Relaxed point defects in Mo5N9Ta (Cm)

Each is one defect in a periodic cell, named by the atoms that it adds and removes. Nearby atoms may have rearranged, and its site needn't be the most stable one. Unless it was free, the lattice is the bulk crystal's, which may come from another functional.

One interstitial H atom (HMo10N18Ta2), relaxed in r2SCAN with the lattice free:
31
Lattice="5.0126 0 0.0592 -7.519 -4.2974 -0.0888 -0.1303 -0.0001 -15.4785" pbc="T T T"
Mo -0.095 -2.823 -15.376
Mo -2.601 -1.427 -15.406
N -4.236 -4.274 -14.207
N -1.826 -2.909 -14.189
N 0.68 -1.341 -14.159
Ta -2.653 -4.274 -12.737
N -6.075 -4.274 -11.516
N -3.49 -2.862 -11.525
N -0.983 -1.388 -11.495
Mo -4.39 -4.274 -10.316
Mo -1.859 -2.803 -10.217
Mo 0.647 -1.447 -10.187
N -6.052 -4.274 -9.026
N -3.557 -2.9 -9.006
N -1.051 -1.35 -8.977
H -6.338 -4.274 -8.041
Ta -3.953 -4.274 -7.472
N -7.421 -4.274 -6.349
N -4.849 -2.859 -6.29
N -2.343 -1.391 -6.261
Mo -5.747 -4.274 -5.097
Mo -3.222 -2.817 -4.967
Mo -0.715 -1.433 -4.937
N -7.36 -4.274 -3.816
N -4.95 -2.911 -3.778
N 2.569 -1.339 -3.689
Mo -5.781 -4.274 -2.381
N -4.182 -4.274 -1.238
N -1.595 -2.842 -1.221
N 0.912 -1.408 -1.191
Mo -2.507 -4.274 -0.049
